Relaxed point defects in Ag3PSe4 (Pmn21)

Each is one defect in a periodic cell, named by the atoms that it adds and removes. Nearby atoms may have rearranged, and its site needn't be the most stable one. Unless it was free, the lattice is the bulk crystal's, which may come from another functional.

One interstitial H atom (Ag18HP6Se24, charge +1), loosely relaxed in r2SCAN:
49
Lattice="0 7.3405 -6.6768 7.9572 0 -6.6768 -7.9572 -7.3405 -6.6768" pbc="T T T"
Ag 1.656 1.956 -17.129
P -0.04 -1.452 -16.996
Se -0.114 0.498 -15.923
Ag -2.363 -2.017 -13.98
Ag 5.843 5.223 -13.856
Ag 2.402 -2.046 -13.799
P -3.926 1.505 -13.66
P 4.047 1.521 -13.65
Se -2.074 -4.599 -13.132
Se -2.103 2.68 -13.094
Ag 0.084 -6.142 -12.997
Ag 0.071 1.189 -13.033
Se 2.24 2.681 -12.93
Se 0.023 -1.414 -12.557
Se 4.083 -0.455 -12.629
Se -3.845 -0.431 -12.579
Ag -1.657 -5.278 -10.623
Ag -1.589 2.147 -10.581
Ag 6.306 2.116 -10.483
P -0.204 -1.421 -10.364
Ag 1.541 1.973 -10.442
Ag 3.909 -0.992 -9.88
Se -1.942 -2.629 -9.767
Se 1.75 -2.61 -9.773
Se 6.059 4.769 -9.809
Ag -4.177 -1.083 -9.729
Se -1.954 4.739 -9.727
Ag 3.752 6.17 -9.743
Se -6.264 -2.662 -9.566
Se 1.618 4.635 -9.567
Se -3.986 -5.908 -9.202
Se -0.172 0.455 -9.209
Se -3.947 1.5 -9.197
Se 3.932 1.525 -9.195
H 1.48 -2.574 -8.308
Ag -2.335 -2.085 -7.245
Ag 2.492 5.285 -7.135
P 4.067 1.542 -6.968
Se -5.697 -4.659 -6.252
Ag 0.128 1.209 -6.281
Se -2.096 2.646 -6.346
Se 2.283 2.676 -6.218
Ag 2.556 -2.049 -5.876
Se 4.437 -0.355 -5.868
Se 0.139 5.941 -5.865
Se -0.017 -1.388 -5.85
Ag 1.59 2.049 -3.735
P -0.128 -1.461 -3.607
Se -0.107 0.476 -2.537

One interstitial H atom (Ag18HP6Se24, charge -1), loosely relaxed in r2SCAN:
49
Lattice="0 7.3405 -6.6768 7.9572 0 -6.6768 -7.9572 -7.3405 -6.6768" pbc="T T T"
Ag 1.653 2.014 -17.195
P -0.064 -1.414 -17.021
Se -0.124 0.546 -15.984
Ag 2.366 -1.872 -14.057
Ag -2.201 -2.039 -13.811
Ag 5.524 5.213 -13.84
P 4.036 1.333 -13.679
P -3.948 1.414 -13.649
Ag 0.238 0.893 -13.178
Se -2.02 2.406 -13.109
Ag 0.057 -6.118 -13.023
Se -2.14 -4.654 -12.986
Se 2.24 2.565 -12.975
Se -4 -0.575 -12.673
Se 0.059 -1.611 -12.43
Ag -1.63 2.069 -10.554
Ag 1.697 1.99 -10.503
Ag 6.358 2.031 -10.539
Ag -1.747 -4.997 -10.39
P -0.117 -1.479 -10.202
Ag -4.171 -0.619 -9.888
Se -6.141 -2.491 -9.756
Ag 3.96 6.103 -9.703
Se -2.074 -2.387 -9.629
Se -1.727 4.69 -9.615
Se 1.815 4.658 -9.616
Se 6.183 4.688 -9.642
Ag 3.731 -1.235 -9.47
Se 1.48 -2.78 -9.329
Se -3.989 -5.986 -9.2
Se -0.025 0.518 -9.228
Se -3.955 1.897 -9.23
Se 4.021 1.397 -9.146
Ag -1.987 -2.217 -7.05
Ag 2.181 5.201 -7.083
Ag 2.515 -2.15 -6.955
P 4.018 1.507 -6.929
Ag -0.06 1.185 -6.39
Se -5.719 -4.71 -6.334
Se 2.187 2.616 -6.255
Se -2.206 2.663 -6.308
Se -0.096 5.971 -5.885
Se 0.158 -1.364 -5.784
Se 4.092 -0.421 -5.83
Se -3.927 -1.402 -5.514
H -4.044 -2.767 -4.999
Ag 1.64 2.126 -3.712
P 0.031 -1.46 -3.565
Se -0.011 0.5 -2.504

One interstitial H atom (Ag18HP6Se24, atomic moments summing to 0.7 μB), loosely relaxed in r2SCAN:
49
Lattice="0 7.3405 -6.6768 7.9572 0 -6.6768 -7.9572 -7.3405 -6.6768" pbc="T T T"
Ag 1.647 2.174 -17.182
P 0.013 -1.428 -16.982
Se -0.042 0.573 -16.012
Ag 5.734 5.293 -13.856
Ag -2.406 -2.093 -13.815
Ag 2.34 -1.984 -13.816
P -3.901 1.497 -13.653
P 4.025 1.454 -13.65
Ag 0.086 1.004 -13.281
Se -2.103 -4.732 -13.135
Ag 0.139 -6.137 -13.018
Se -2.039 2.593 -13.048
Se 2.229 2.417 -12.701
Se -0.012 -1.517 -12.549
Se -3.908 -0.421 -12.537
Ag -1.762 -5.309 -10.631
Ag 6.351 2.119 -10.605
Ag -1.681 2.264 -10.458
P -0.077 -1.481 -10.33
Ag 1.412 1.967 -10.113
Ag 3.769 -0.706 -9.909
Se -1.839 -2.713 -9.751
Se 1.809 -2.519 -9.661
Ag -3.987 -1.133 -9.713
Ag 3.858 5.95 -9.676
Se -6.153 -2.595 -9.631
Se 6.239 4.705 -9.618
Se 1.547 4.634 -9.547
Se 3.947 1.863 -9.337
Se -3.974 -6.035 -9.181
Se -0.351 0.403 -9.174
Se -4.026 1.466 -9.19
Ag 1.497 -2.76 -7.15
Ag -2.217 -2.193 -7.228
Ag 2.443 5.347 -7.151
P 4.004 1.512 -7.096
Se -2.134 2.659 -6.427
Se -5.667 -4.621 -6.318
Ag 0.171 1.404 -6.323
Se 2.336 2.779 -6.236
H 2.795 -1.08 -6.113
Se -3.801 -0.533 -6.001
Se 0.06 5.945 -5.859
Se -0.039 -1.184 -5.848
Se 4.139 -0.736 -5.619
Ag 1.657 2.09 -3.755
P -0.121 -1.399 -3.606
Se -2.028 -2.423 -3.074
Se -0.087 0.546 -2.549

One interstitial Zn atom (Ag18P6Se24Zn, charge +2), loosely relaxed in r2SCAN:
49
Lattice="0 7.3405 -6.6768 7.9572 0 -6.6768 -7.9572 -7.3405 -6.6768" pbc="T T T"
P -0.051 -1.59 -16.875
Se 0.403 0.538 -16.359
Ag 5.49 5.186 -13.89
Ag 2.284 -1.847 -13.782
P -3.928 1.457 -13.665
Ag -2.36 -2.184 -13.564
P 3.992 1.519 -13.607
Se -2.158 2.643 -13.092
Ag 0.047 1.14 -13.023
Se 2.168 2.67 -12.997
Se -2.207 -4.756 -12.872
Se 4.065 -0.443 -12.564
Se -0.02 -1.417 -12.51
Se -4.02 -0.444 -12.396
Zn -6.432 0.351 -11.927
Ag -1.687 2.257 -10.552
Ag 2.563 -4.495 -10.522
Ag 1.514 2.045 -10.519
Ag 6.087 2.165 -10.423
Ag -1.65 -5.322 -10.312
P -0.083 -1.398 -10.269
Ag 3.825 -0.879 -9.83
Ag 3.706 5.982 -9.798
Se -1.816 -2.67 -9.687
Se -6.255 -2.773 -9.459
Ag -4.068 -1.342 -9.543
Se 1.534 4.611 -9.506
Se 6.059 4.791 -9.496
Se 1.726 -2.383 -9.396
Se -0.207 0.572 -9.264
Se -3.901 -6.127 -9.173
Se -3.891 1.275 -9.156
Se 3.841 1.638 -9.101
Ag -2.323 -2.036 -7.203
Ag 2.634 5.112 -7.157
P 3.905 1.524 -6.878
Ag 2.353 -2.046 -6.818
Ag 6.998 0.374 -6.839
Ag -0.029 1.077 -6.52
Se -5.877 -4.873 -6.385
Se -2.161 2.664 -6.292
Se 2.104 2.615 -6.174
Se -0.043 -1.46 -5.818
Se 4.102 -0.457 -5.843
Se 0.119 5.607 -5.793
Ag 1.829 2 -3.675
P -0.145 -1.439 -3.602
Se -2.026 -2.508 -3.064
Se -0.108 0.573 -2.659

One interstitial Zn atom (Ag18P6Se24Zn), loosely relaxed in r2SCAN:
49
Lattice="0 7.3405 -6.6768 7.9572 0 -6.6768 -7.9572 -7.3405 -6.6768" pbc="T T T"
P -0.122 -1.424 -17.04
Se -0.562 0.483 -15.983
Ag 1.735 1.445 -15.59
Ag -2.374 -2.101 -13.974
Ag 2.411 -1.644 -13.963
P -3.899 1.472 -13.799
Ag 5.739 4.905 -13.773
P 4.308 1.06 -13.558
Se -1.998 2.594 -13.413
Se -2.119 -4.662 -13.057
Ag 0.244 1.008 -13.099
Ag 0.09 -6.079 -13.029
Se 2.475 2.421 -12.982
Se -3.909 -0.445 -12.711
Se -0.031 -1.579 -12.512
Se 4.059 -0.758 -12.196
Zn 2.654 -4.067 -11.019
Ag -1.426 2.112 -10.937
Ag -2.012 -4.846 -10.45
Ag 1.702 1.952 -10.532
P -0.24 -1.42 -10.308
Ag 6.332 1.9 -10.247
Ag -4.33 -0.521 -9.906
Se 6.143 4.585 -9.785
Se -6.192 -2.422 -9.664
Se -3.837 2.069 -9.694
Se -1.729 4.608 -9.678
Ag 3.908 5.993 -9.729
Se -2.173 -2.275 -9.641
Se 1.796 4.523 -9.557
Ag 3.807 -1.495 -9.545
Se 1.399 -2.763 -9.37
Se -4.11 -6.068 -9.312
Se -0.138 0.563 -9.33
Se 3.986 1.186 -9.12
Ag 2.342 5.185 -7.052
Ag -2.157 -2.003 -7
Ag 2.742 -2.314 -6.9
P 4.061 1.408 -6.916
Se -5.738 -4.548 -6.617
Ag 0.15 0.907 -6.498
Se 2.221 2.547 -6.294
Se -1.969 2.377 -6.11
Se 0.021 6.015 -5.904
Se 0.23 -1.619 -5.826
Se 4.275 -0.521 -5.842
Ag 1.543 2.177 -3.792
P 0.068 -1.572 -3.588
Se 0.132 0.36 -2.498

One interstitial Zn atom (Ag18P6Se24Zn, charge -2), loosely relaxed in r2SCAN:
49
Lattice="0 7.3405 -6.6768 7.9572 0 -6.6768 -7.9572 -7.3405 -6.6768" pbc="T T T"
Ag 1.878 1.536 -17.374
P -0.619 -1.104 -16.748
Se 0.853 -2.729 -15.926
Se -0.009 0.797 -15.723
Se -2.488 -1.754 -15.611
Ag -5.313 -1.401 -14.253
Ag 5.882 5.395 -14.012
Ag 2.29 -2.148 -13.799
P 3.908 1.498 -13.56
Se -1.798 -5.12 -13.017
Ag -2.308 -2.519 -12.965
Ag -0.279 1.213 -13.044
Se 2.069 2.64 -12.946
Se 5.67 2.736 -12.906
Se -2.509 2.626 -12.819
Se 3.776 -0.451 -12.465
Se -0.004 -1.334 -12.352
Se -4.11 -1.004 -11.87
Zn -5.92 -2.439 -11.339
Ag -1.625 1.844 -10.463
Ag 5.083 3.608 -10.527
Ag -1.763 -5.17 -10.408
Ag 2.146 2.352 -10.3
P 0.273 -1.403 -10.144
Se 2.106 5.095 -9.997
Se 2.099 -2.643 -9.76
Se -1.566 4.619 -9.84
Ag 4.237 -1.228 -9.735
Se -4.125 -4.768 -9.294
Ag -3.754 -1.665 -9.329
Se -1.262 -2.678 -9.187
Se 0.333 0.648 -9.238
Se 4.33 1.354 -9.179
Se -3.901 1.14 -9.063
P -4.17 -5.864 -7.239
Ag 2.271 -2.148 -7.177
P 4.158 1.453 -6.955
Ag -7.634 -7.065 -6.924
Ag -2.498 -2.16 -6.76
Se 2.286 2.84 -6.541
Se -6.055 -4.909 -6.427
Ag 0.03 1.358 -6.435
Se 0.298 5.042 -6.363
Se 4.106 -0.589 -6.074
Se -0.012 -1.302 -6.04
Ag 1.693 1.973 -4.077
P 0.109 -1.395 -3.821
Ag 3.869 0.035 -3.458
Se -0.199 0.6 -2.969

One interstitial Zn atom (Ag18P6Se24Zn, charge -1, atomic moments summing to 0.7 μB), relaxed in r2SCAN:
49
Lattice="0 7.3405 -6.6768 7.9572 0 -6.6768 -7.9572 -7.3405 -6.6768" pbc="T T T"
P -0.101 -1.447 -17.063
Se -0.527 0.465 -16.013
Ag 1.803 1.355 -15.571
Ag -2.355 -2.131 -13.977
Ag 2.434 -1.657 -13.964
Ag 5.687 4.926 -13.777
P -3.872 1.55 -13.711
P 4.383 1.077 -13.589
Se -1.754 2.542 -13.51
Ag 0.352 0.954 -13.094
Ag 0.044 -6.155 -12.957
Se -2.148 -4.694 -13.045
Se 2.534 2.414 -13.016
Se -3.91 -0.5 -12.764
Se -0.059 -1.552 -12.468
Se 4.085 -0.721 -12.218
Zn 2.434 -4.131 -11.058
Ag -1.387 2.143 -11.006
Ag 1.724 1.941 -10.56
Ag -2.016 -4.827 -10.431
P -0.265 -1.378 -10.275
Ag 6.345 1.9 -10.198
Ag -4.283 -0.513 -10.02
Se -3.87 2.113 -9.841
Se 6.155 4.579 -9.782
Se -6.157 -2.409 -9.697
Se -1.734 4.614 -9.674
Ag 3.913 6.026 -9.658
Se -2.178 -2.257 -9.602
Se 1.799 4.519 -9.605
Ag 3.809 -1.489 -9.528
Se -4.059 -6.05 -9.256
Se 1.39 -2.704 -9.345
Se -0.159 0.618 -9.32
Se 3.975 1.188 -9.106
Ag 2.361 5.141 -7.095
Ag 2.707 -2.303 -6.881
Ag -2.212 -2.151 -6.927
P 4.019 1.422 -6.896
Se -6.085 -4.397 -6.609
Ag 0.13 0.899 -6.535
Se 2.171 2.537 -6.271
Se -1.942 2.401 -6.073
Se 0.01 5.954 -5.93
Se 0.211 -1.596 -5.822
Se 4.239 -0.511 -5.821
Ag 1.638 2.205 -3.712
P 0.064 -1.557 -3.589
Se 0.166 0.359 -2.486

One interstitial Zn atom (Ag18P6Se24Zn, charge +1, atomic moments summing to 0.7 μB), relaxed in r2SCAN:
49
Lattice="0 7.3405 -6.6768 7.9572 0 -6.6768 -7.9572 -7.3405 -6.6768" pbc="T T T"
Ag 2.702 2.746 -17.176
P -0.161 -1.611 -16.812
Se 0.429 0.469 -16.294
Ag 2.371 -1.926 -13.769
Ag 5.667 5.229 -13.79
P -3.867 1.408 -13.724
Ag -2.264 -2.187 -13.559
P 4.002 1.496 -13.584
Se -2.074 -4.823 -13.001
Se -2.189 2.687 -12.975
Se 2.193 2.689 -12.983
Ag 0.012 1.228 -12.936
Se 0.031 -1.357 -12.489
Se 4.024 -0.433 -12.475
Se -3.992 -0.785 -12.084
Zn -6.226 0.217 -11.793
Ag -1.553 -5.435 -10.477
Ag -1.782 2.086 -10.475
Ag 1.56 2.166 -10.467
Ag 5.969 2.464 -10.389
P -0.023 -1.387 -10.252
Ag 3.599 6.742 -9.88
Ag -4.181 -1.87 -9.655
Ag 3.974 -1.085 -9.731
Se -1.658 -2.738 -9.59
Se -1.865 4.721 -9.631
Se 1.736 4.838 -9.627
Se 1.793 -2.448 -9.453
Se 5.791 5.068 -9.526
Se -3.882 -5.421 -9.261
Se -6.582 -2.972 -9.254
Se -0.087 0.574 -9.218
Se -3.922 1.059 -9.084
Se 3.865 1.479 -9.143
Ag 2.729 5.318 -7.295
Ag -2.495 -2.085 -7.187
Ag 2.18 -1.998 -6.89
P 3.976 1.512 -6.925
Ag 7.306 0.361 -6.808
Ag 0.109 1.159 -6.431
Se -5.862 -5.004 -6.329
Se -2.124 2.64 -6.316
Se 2.229 2.708 -6.232
Se 4.039 -0.484 -5.936
Se -0.145 -1.404 -5.823
Se 0.135 5.51 -5.711
Ag 1.771 1.826 -3.833
P -0.119 -1.402 -3.606
Se -0.233 0.636 -2.73

One interstitial F atom (Ag18FP6Se24, charge -1), loosely relaxed in r2SCAN:
49
Lattice="0 7.3405 -6.6768 7.9572 0 -6.6768 -7.9572 -7.3405 -6.6768" pbc="T T T"
P 0.178 -1.303 -17.076
Ag 1.123 2.198 -16.088
Se -0.66 0.381 -15.786
Ag -2.266 -2.055 -14.125
Ag 5.576 5.242 -13.9
P -3.941 1.478 -13.632
P 4.067 1.464 -13.642
Ag 2.512 -2.253 -13.507
Ag 0.221 -6.346 -13.269
Ag 0.243 1.234 -13.271
Se -1.972 -4.698 -13.166
Se -2.088 2.613 -13.057
Se 2.37 2.711 -12.828
Se -3.727 -0.495 -12.635
Se 0.064 -1.369 -12.518
Se 4.142 -0.45 -12.52
F -6.411 -0.323 -10.752
Ag -1.673 -5.131 -10.62
Ag 6.34 2.25 -10.614
Ag -1.988 2.033 -10.507
P -0.11 -1.39 -10.318
Ag 1.675 2.062 -10.33
Se 6.09 4.777 -9.953
Se -1.936 -2.543 -9.762
Se -1.896 4.709 -9.774
Ag 3.884 6.174 -9.702
Ag 3.86 -1.193 -9.615
Se 1.689 4.716 -9.599
Se 1.651 -2.589 -9.512
Ag -4.281 -1.37 -9.441
Se -6.473 -2.791 -9.295
Se -0.183 0.571 -9.284
Se -4.069 -5.865 -9.185
Se -4.211 1.325 -9.159
Se 4.033 1.4 -9.208
Ag -2.345 -2.138 -7.185
Ag 2.365 5.49 -7.138
Ag 2.483 -1.972 -7.044
P 4.111 1.535 -6.988
Se -2.03 2.59 -6.54
Ag 0.248 1.144 -6.406
Se 2.346 2.764 -6.306
Se -5.654 -4.805 -6.011
Se -0.023 5.748 -5.977
Se 0.037 -1.467 -5.915
Se 4.163 -0.384 -5.863
Ag 1.612 2.117 -3.859
P -0.073 -1.475 -3.685
Se -0.123 0.515 -2.711

One interstitial F atom (Ag18FP6Se24, charge +1), relaxed in r2SCAN:
49
Lattice="0 7.3405 -6.6768 7.9572 0 -6.6768 -7.9572 -7.3405 -6.6768" pbc="T T T"
P 0.005 -1.755 -17.186
F -0.082 -0.237 -16.743
Se 3.501 1.848 -15.751
Se -0.891 1.71 -14.614
Ag 1.016 3.45 -14.395
Ag 5.713 5.111 -13.965
Ag -2.224 -2.439 -13.919
Ag 1.479 -3.006 -13.758
P -4.206 1.267 -13.669
P 4.187 1.601 -13.63
Ag 0.037 -6.554 -13.303
Se 3.875 -0.479 -12.964
Se -1.946 -4.871 -12.742
Ag 1.022 1.104 -12.72
Se -0.077 -1.284 -12.626
Se -3.712 -0.638 -12.645
Se 2.902 2.982 -12.431
Ag -2.263 2.109 -10.551
P -0.191 -1.355 -10.411
Ag 3.909 -0.707 -10.306
Ag -2.141 -4.954 -10.182
Ag 2.065 1.763 -10.149
Ag -4.127 -0.543 -10.003
Se 1.695 -2.481 -9.859
Se 6.146 4.562 -9.793
Ag 3.718 5.75 -9.729
Se -6.09 -2.503 -9.602
Se -2.048 -2.266 -9.63
Se -0.212 0.723 -9.616
Se 1.486 4.434 -9.374
Se -4.24 -6.3 -9.171
Se 4.373 1.575 -9.049
Ag 2.662 -1.533 -7.722
Ag -1.841 -1.564 -7.105
Ag 2.659 5.002 -7.025
Ag 0.306 0.676 -6.921
P 4.207 1.388 -6.822
Se -1.736 2.447 -6.685
Se -2.471 -4.626 -6.493
Se 2.301 2.427 -6.296
Se 0.152 5.55 -6
Se 4.185 -0.628 -5.896
Se -5.829 -5.126 -5.847
Se 0.363 -1.674 -5.803
Ag -1.356 2.019 -4.187
Ag 1.659 2.215 -3.771
P -0.079 -1.564 -3.592
Se -2.056 -2.515 -3.196
Se -0.027 0.452 -2.659

One interstitial F atom (Ag18FP6Se24, atomic moments summing to 0.8 μB), loosely relaxed in r2SCAN:
49
Lattice="0 7.3405 -6.6768 7.9572 0 -6.6768 -7.9572 -7.3405 -6.6768" pbc="T T T"
Ag 1.801 2.297 -17.145
P -0.022 -1.452 -16.993
Se 0.081 0.552 -16.072
F 3.945 4.306 -14.726
Ag -2.397 -2.107 -13.888
Ag 2.399 -2.029 -13.761
P -3.918 1.431 -13.661
P 4.03 1.453 -13.671
Ag 5.841 5.259 -13.702
Ag 0.122 0.918 -13.31
Ag 0.098 -6.217 -13.221
Se -2.062 2.513 -13.066
Se -2.126 -4.726 -13.045
Se 2.195 2.507 -12.935
Se -0.022 -1.602 -12.605
Se -3.954 -0.497 -12.561
Ag 6.334 2.08 -10.573
Ag -1.694 -5.297 -10.528
Ag 1.719 1.809 -10.479
P -0.127 -1.486 -10.379
Ag -1.897 2.381 -10.446
Ag 3.749 -0.949 -9.921
Se 6.109 4.745 -9.75
Se -1.888 -2.699 -9.746
Se 1.702 4.585 -9.661
Ag 3.827 6.063 -9.736
Se -6.273 -2.695 -9.564
Se 1.672 -2.521 -9.585
Ag -4.088 -1.291 -9.641
Se -0.268 0.521 -9.441
Se -3.936 -6.04 -9.204
Se -4.009 1.276 -9.207
Se 4.035 1.551 -9.196
Ag -2.35 -2.247 -7.224
Ag 2.437 5.244 -7.199
Ag 2.189 -2.075 -6.974
P 4.009 1.477 -6.966
Ag 0.094 1.039 -6.677
Se -5.709 -4.692 -6.364
Se -2.063 2.552 -6.409
Se 2.19 2.636 -6.343
Se -3.787 -0.526 -5.95
Se -0.011 -1.461 -5.91
Se 4.032 -0.466 -5.926
Se 0.082 5.901 -5.883
Ag 1.764 2.076 -3.836
P 0 -1.462 -3.654
Se -1.873 -2.419 -3.011
Se 0.055 0.523 -2.668

One interstitial Cl atom (Ag18ClP6Se24, charge -1), loosely relaxed in r2SCAN:
49
Lattice="0 7.3405 -6.6768 7.9572 0 -6.6768 -7.9572 -7.3405 -6.6768" pbc="T T T"
P 0.008 -1.518 -16.905
Se 0.064 0.502 -16.012
Ag 5.65 5.412 -13.913
Ag -2.153 -2.127 -13.746
Ag 2.496 -1.983 -13.709
P 4.091 1.602 -13.672
P -3.946 1.364 -13.649
Ag -0.093 -6.68 -13.375
Ag 0.069 0.971 -13.167
Se -2.011 -4.787 -13.09
Se -2.092 2.523 -13.084
Se 2.219 2.631 -12.936
Se 4.186 -0.287 -12.605
Se -3.81 -0.553 -12.526
Se 0.137 -1.554 -12.362
Cl 3.57 -2.933 -11.362
Ag 1.665 -5.002 -10.602
Ag 6.14 2.018 -10.583
Ag -1.564 -5.137 -10.514
Ag 1.645 2 -10.45
Ag -1.675 2.251 -10.498
P -0.231 -1.506 -10.157
Se -2.19 -2.516 -9.792
Ag -4.304 -0.954 -9.676
Se -1.732 4.86 -9.654
Se 1.826 4.677 -9.578
Se 6.168 4.66 -9.602
Ag 3.983 6.055 -9.591
Se -6.226 -2.698 -9.417
Ag 3.415 -1.343 -9.391
Se -3.795 -6.067 -9.203
Se -0.155 0.526 -9.228
Se 3.972 1.21 -9.155
Se -3.993 1.582 -9.209
Se 1.095 -2.838 -8.963
Ag -2.303 -2.144 -7.143
Ag 2.469 5.275 -7.084
P 4.074 1.456 -6.939
Ag 2.528 -2.093 -6.757
Se -5.924 -5.067 -6.561
Ag 0.035 1.139 -6.446
Se -2.078 2.801 -6.39
Se 2.28 2.627 -6.292
Se 0.067 -1.449 -5.819
Se 4.19 -0.427 -5.758
Se 0.094 5.595 -5.771
Ag 1.988 2.119 -3.753
P 0.069 -1.422 -3.591
Se 0.078 0.623 -2.733

One interstitial Cl atom (Ag18ClP6Se24, charge +1), loosely relaxed in r2SCAN:
49
Lattice="0 7.3405 -6.6768 7.9572 0 -6.6768 -7.9572 -7.3405 -6.6768" pbc="T T T"
Ag 1.49 1.896 -17.156
P -0.097 -1.52 -17.012
Se -0.22 0.396 -15.896
Ag -2.371 -2.09 -14.046
Ag 5.813 5.207 -13.877
Ag 2.281 -2.153 -13.737
P -3.937 1.494 -13.66
P 4.027 1.488 -13.727
Ag 0.071 -6.212 -13.061
Se -2.051 -4.623 -13.118
Se -2.114 2.664 -13.085
Ag 0.028 1.148 -13.006
Se 2.222 2.627 -12.975
Se 4.019 -0.498 -12.749
Se -3.819 -0.469 -12.641
Se -0.039 -1.451 -12.531
Ag -1.657 -5.283 -10.618
Ag -1.656 2.077 -10.568
Ag 6.394 2.071 -10.61
Ag 1.485 1.925 -10.504
P -0.438 -1.49 -10.371
Ag 4.852 -0.402 -10.154
Ag -4.429 -0.904 -9.911
Se 6.022 4.667 -9.868
Se -2.284 -2.577 -9.823
Ag 3.84 6.211 -9.762
Se -1.802 4.728 -9.745
Se -6.298 -2.672 -9.555
Se 1.765 4.614 -9.622
Cl 2.808 -2.091 -9.46
Se -4.038 1.586 -9.267
Se -4 -5.891 -9.202
Se 0.782 -3.029 -9.236
Se -0.192 0.393 -9.233
Se 3.885 1.751 -9.198
Ag -2.259 -2.105 -7.228
Ag 2.456 5.271 -7.144
P 4.069 1.556 -6.978
Se -2.081 2.585 -6.464
Ag 2.632 -2.136 -6.324
Ag 0.185 1.162 -6.322
Se -5.715 -4.71 -6.208
Se 2.299 2.696 -6.201
Se 0.075 -1.439 -5.89
Se 4.394 -0.358 -5.913
Se 0.116 5.889 -5.875
P 0.036 -1.514 -3.653
Ag 1.598 2.069 -3.728
Se -0.057 0.447 -2.572

One interstitial Cl atom (Ag18ClP6Se24, atomic moments summing to 0.8 μB), loosely relaxed in r2SCAN:
49
Lattice="0 7.3405 -6.6768 7.9572 0 -6.6768 -7.9572 -7.3405 -6.6768" pbc="T T T"
Ag 1.613 1.906 -17.247
P -0.087 -1.527 -16.976
Se -0.198 0.435 -15.979
Ag -2.313 -2.262 -13.884
Ag 5.706 5.294 -13.941
Ag 2.235 -2.072 -13.666
P -3.945 1.469 -13.679
P 4.029 1.502 -13.708
Ag 0.088 -6.307 -13.132
Ag 0.025 1.031 -13.057
Se -2.133 2.584 -12.982
Se -2.036 -4.753 -12.887
Se 2.2 2.549 -12.925
Se -3.886 -0.516 -12.712
Se -0.077 -1.537 -12.444
Ag 6.429 1.999 -10.594
Ag 1.625 1.765 -10.468
Ag -1.478 2.056 -10.437
P -0.514 -1.614 -10.266
Ag -1.738 -4.81 -10.19
Ag 4.787 -0.359 -10.238
Ag -4.687 -0.5 -10.1
Se -2.623 -2.225 -9.862
Se -1.691 4.755 -9.767
Ag 3.991 6.127 -9.761
Se 1.878 4.591 -9.702
Se 6.122 4.585 -9.724
Cl 2.914 -1.953 -9.57
Se -6.219 -2.572 -9.541
Se -3.95 -5.983 -9.222
Se 0.378 -3.371 -9.21
Se -0.062 0.278 -9.17
Se -3.965 1.819 -9.237
Se 4.009 1.826 -9.106
Ag -2.092 -2.255 -7.222
Ag 2.369 5.252 -7.208
Ag 2.418 -2.22 -7.046
P 4.085 1.514 -6.889
Se -2.132 2.67 -6.389
Se -5.749 -4.717 -6.325
Ag 0.138 1.262 -6.307
Se -3.815 -0.526 -6.166
Se 2.304 2.713 -6.2
Se 0.126 -1.347 -5.906
Se 4.099 -0.47 -5.944
Se 0.04 5.808 -5.855
P 0.144 -1.512 -3.674
Ag 1.693 2.166 -3.705
Se 0.078 0.453 -2.588

One interstitial N atom (Ag18NP6Se24, charge -3), loosely relaxed in r2SCAN:
49
Lattice="0 7.3405 -6.6768 7.9572 0 -6.6768 -7.9572 -7.3405 -6.6768" pbc="T T T"
N 0.151 -0.84 -18.456
Ag 1.707 2.221 -17.281
P 0.14 -1.125 -16.899
Se -1.453 -2.608 -16.226
Se -0.092 0.823 -15.888
Ag 5.798 5.019 -14.067
Ag -2.354 -1.889 -13.855
P -4.02 1.551 -13.779
Ag 2.305 -1.956 -13.665
P 3.987 1.008 -13.591
Se -2.13 2.602 -13.198
Se -2.124 -4.625 -13.053
Ag -0.007 0.918 -13.107
Se 2.207 2.3 -12.862
Ag -0.109 -6.184 -12.699
Se -4.107 -0.374 -12.676
Se -0.113 -1.579 -12.332
Se 3.999 -0.792 -12.106
Ag -2.025 1.886 -10.683
Ag -1.783 -4.734 -10.4
Ag 6.453 1.872 -10.43
Ag 1.942 1.877 -10.307
P -0.299 -1.36 -10.089
Se -1.438 4.586 -9.873
Se 2.166 4.68 -9.923
Ag -4.295 0.066 -9.765
Ag 4.33 6.165 -9.783
Se -5.901 -2.128 -9.565
Se -2.31 -2.114 -9.545
Ag 3.822 -1.799 -9.546
Se -3.991 -5.914 -9.315
Se -0.184 0.709 -9.301
Se -4.04 2.713 -9.295
Se 1.249 -2.692 -9.249
Se 4.128 0.997 -9.085
Ag 2.4 5.349 -7.433
Ag -2.164 -1.998 -6.883
P 4.11 1.332 -6.881
Ag 2.691 -2.432 -6.818
Se -5.88 -4.667 -6.535
Ag 0.022 1.299 -6.406
Se 2.322 2.609 -6.293
Se -2.312 2.432 -6.156
Se 0.155 4.921 -6.122
Se 0.29 -1.306 -5.914
Se 4.463 -0.658 -5.903
P 0.282 -1.477 -3.687
Ag 1.57 2.341 -3.744
Se 0.233 0.412 -2.462
